Relaxed structures: Pm-3m LaAlO3(110) on Cmcm Ta3N5(001)

2 cells of LaAlO3(110) on 2 of Ta3N5(001), with [001] along [100]; the film is strained by +2.6% and −4.1% in the plane and +0.2% along its normal. The learned potential PET-MAD placed the film on the substrate, for up to three pairs of terminations. DFT then relaxed up to 6 Å on each side of the interface, with the rest of the substrate held and the rest of the film rigid, and the same atoms of each slab alone.

The interface (14 Al, 14 La, 50 N, 42 O and 30 Ta atoms), relaxed in r2SCAN+rVV10:
150
Lattice="3.874 0 0 0 10.2404 0 0 0 57.6" pbc="T T F"
N 1.934 2.02 7.039
N 3.871 7.14 7.039
Ta 3.871 1.461 7.305
Ta 1.934 6.581 7.305
N 1.935 4.817 7.761
N 3.872 9.937 7.761
Ta 1.936 3.241 8.864
Ta 3.873 8.361 8.864
N 3.873 2.507 8.974
N 1.936 7.627 8.974
N 1.939 4.658 10.372
N 0.002 9.778 10.372
N 1.937 1.987 10.776
N 3.873 7.107 10.776
Ta 0.002 1.381 10.973
Ta 1.94 6.501 10.973
Ta 1.937 3.752 12.186
Ta 0 8.872 12.186
N 0 3.158 12.326
N 1.937 8.278 12.326
N 0 0.482 12.793
N 1.937 5.602 12.793
Ta 0 2.016 14.137
N 1.937 2.694 14.137
Ta 1.937 7.136 14.137
N 0 7.814 14.137
N 0 0.482 15.481
N 1.937 5.602 15.481
N 0 3.158 15.949
N 1.937 8.278 15.949
Ta 1.937 3.752 16.089
Ta 0 8.872 16.089
Ta 0 1.369 17.322
Ta 1.937 6.489 17.322
N 1.937 1.963 17.462
N 0 7.083 17.462
N 1.937 4.639 17.93
N 0 9.759 17.93
N 0 2.426 19.273
Ta 1.937 3.104 19.273
N 1.937 7.547 19.273
Ta 0 8.224 19.273
N 1.937 4.639 20.617
N 0 9.759 20.617
N 1.937 1.963 21.085
N 0 7.083 21.085
Ta 0 1.369 21.225
Ta 1.937 6.489 21.225
Ta 1.937 3.752 22.458
Ta 0 8.872 22.458
N 0 3.158 22.598
N 1.937 8.278 22.598
N 0 0.482 23.066
N 1.937 5.602 23.066
Ta 0 2.016 24.41
N 1.937 2.694 24.41
Ta 1.937 7.136 24.41
N 0 7.814 24.41
N 0 0.482 25.753
N 1.937 5.602 25.753
N 0 3.158 26.221
N 1.937 8.278 26.221
Ta 1.937 3.752 26.361
Ta 0 8.872 26.361
Ta 0.06 1.397 27.554
N 2.001 1.98 27.591
Ta 1.875 6.516 27.554
N 3.809 7.1 27.591
N 1.894 4.702 28.391
N 0.043 9.823 28.391
N 0.134 2.419 29.363
N 1.803 7.538 29.363
Ta 2.064 2.931 29.578
Ta 3.747 8.051 29.578
N 2.196 1.108 30.53
N 3.615 6.228 30.531
Ta 0.213 0.637 30.663
Ta 1.724 5.758 30.664
N 1.803 3.928 31.255
N 0.134 9.048 31.254
O 0.657 1.418 32.443
O 1.281 6.539 32.443
La 2.756 2.676 33.3
La 3.057 7.796 33.3
O 2.799 0.038 33.658
Al 0.898 0.147 33.709
O 3.014 5.158 33.658
Al 1.041 5.267 33.71
O 0.994 3.721 34.609
O 0.944 8.842 34.609
O 0.94 1.225 35.091
O 0.999 6.345 35.091
Al 0.96 2.67 36.196
O 2.901 2.707 36.213
Al 0.98 7.79 36.196
O 2.912 7.827 36.213
La 2.881 0.129 36.256
La 2.933 5.249 36.256
O 0.969 4.045 37.456
O 0.97 9.165 37.456
O 0.971 1.492 37.646
O 0.968 6.612 37.646
Al 0.97 0.125 38.895
O 2.907 0.125 38.895
La 2.907 2.685 38.895
Al 0.97 5.245 38.895
O 2.907 5.245 38.895
La 2.907 7.805 38.895
O 0.97 1.405 40.232
O 0.97 3.965 40.232
O 0.97 6.525 40.232
O 0.97 9.085 40.232
La 2.907 0.125 41.569
Al 0.97 2.685 41.569
O 2.907 2.685 41.569
La 2.907 5.245 41.569
Al 0.97 7.805 41.569
O 2.907 7.805 41.569
O 0.97 1.405 42.907
O 0.97 3.965 42.907
O 0.97 6.525 42.907
O 0.97 9.085 42.907
Al 0.97 0.125 44.244
O 2.907 0.125 44.244
La 2.907 2.685 44.244
Al 0.97 5.245 44.244
O 2.907 5.245 44.244
La 2.907 7.805 44.244
O 0.971 1.492 45.487
O 0.971 6.612 45.487
O 0.971 4.037 45.657
O 0.971 9.157 45.657
La 2.904 0.106 46.885
Al 0.971 2.684 46.928
O 2.908 2.696 46.918
La 2.904 5.226 46.885
Al 0.971 7.804 46.928
O 2.908 7.816 46.918
O 0.972 1.246 48.039
O 0.972 6.367 48.039
O 0.971 3.822 48.453
O 0.971 8.943 48.453
Al 0.971 0.222 49.495
Al 0.971 5.342 49.495
O 2.907 5.105 49.639
O 2.907 10.225 49.639
La 2.906 2.585 49.691
La 2.906 7.705 49.691
O 0.969 1.639 50.624
O 0.969 6.759 50.624

The strained slab of Pm-3m LaAlO3(110) alone (14 Al, 14 La and 42 O atoms), relaxed in r2SCAN+rVV10:
70
Lattice="3.874 0 0 0 10.2404 0 0 0 32" pbc="T T F"
O 0.972 1.634 6.947
O 0.971 6.754 6.947
La 2.908 2.581 7.86
O 2.908 5.093 7.92
La 2.908 7.701 7.86
O 2.908 10.213 7.92
Al 0.971 0.216 8.064
Al 0.971 5.336 8.064
O 0.972 3.812 9.1
O 0.972 8.933 9.1
O 0.971 1.231 9.521
O 0.971 6.351 9.521
Al 0.971 2.669 10.633
O 2.908 2.683 10.633
Al 0.971 7.79 10.633
O 2.908 7.803 10.633
La 2.907 0.094 10.671
La 2.907 5.214 10.671
O 0.971 4.028 11.899
O 0.971 9.148 11.899
O 0.971 1.479 12.076
O 0.971 6.599 12.076
Al 0.971 0.111 13.326
O 2.908 0.111 13.326
La 2.908 2.671 13.326
Al 0.971 5.232 13.326
O 2.908 5.232 13.326
La 2.908 7.792 13.326
O 0.971 1.391 14.663
O 0.971 3.951 14.663
O 0.971 6.512 14.663
O 0.971 9.072 14.663
La 2.908 0.111 16.001
Al 0.971 2.671 16.001
O 2.908 2.671 16.001
La 2.908 5.232 16.001
Al 0.971 7.792 16.001
O 2.908 7.792 16.001
O 0.971 1.391 17.338
O 0.971 3.951 17.338
O 0.971 6.512 17.338
O 0.971 9.072 17.338
Al 0.971 0.111 18.675
O 2.908 0.111 18.675
La 2.908 2.671 18.675
Al 0.971 5.232 18.675
O 2.908 5.232 18.675
La 2.908 7.792 18.675
O 0.973 1.478 19.918
O 0.973 6.598 19.918
O 0.973 4.023 20.088
O 0.973 9.143 20.088
La 2.905 0.093 21.316
O 2.909 2.682 21.349
La 2.905 5.213 21.316
O 2.909 7.802 21.349
Al 0.972 2.67 21.359
Al 0.972 7.79 21.359
O 0.973 1.233 22.47
O 0.973 6.353 22.47
O 0.972 3.809 22.884
O 0.972 8.929 22.884
Al 0.972 0.208 23.926
Al 0.972 5.329 23.926
La 2.907 2.571 24.122
O 2.908 5.091 24.07
La 2.907 7.692 24.122
O 2.908 10.211 24.07
O 0.97 1.625 25.055
O 0.97 6.745 25.055
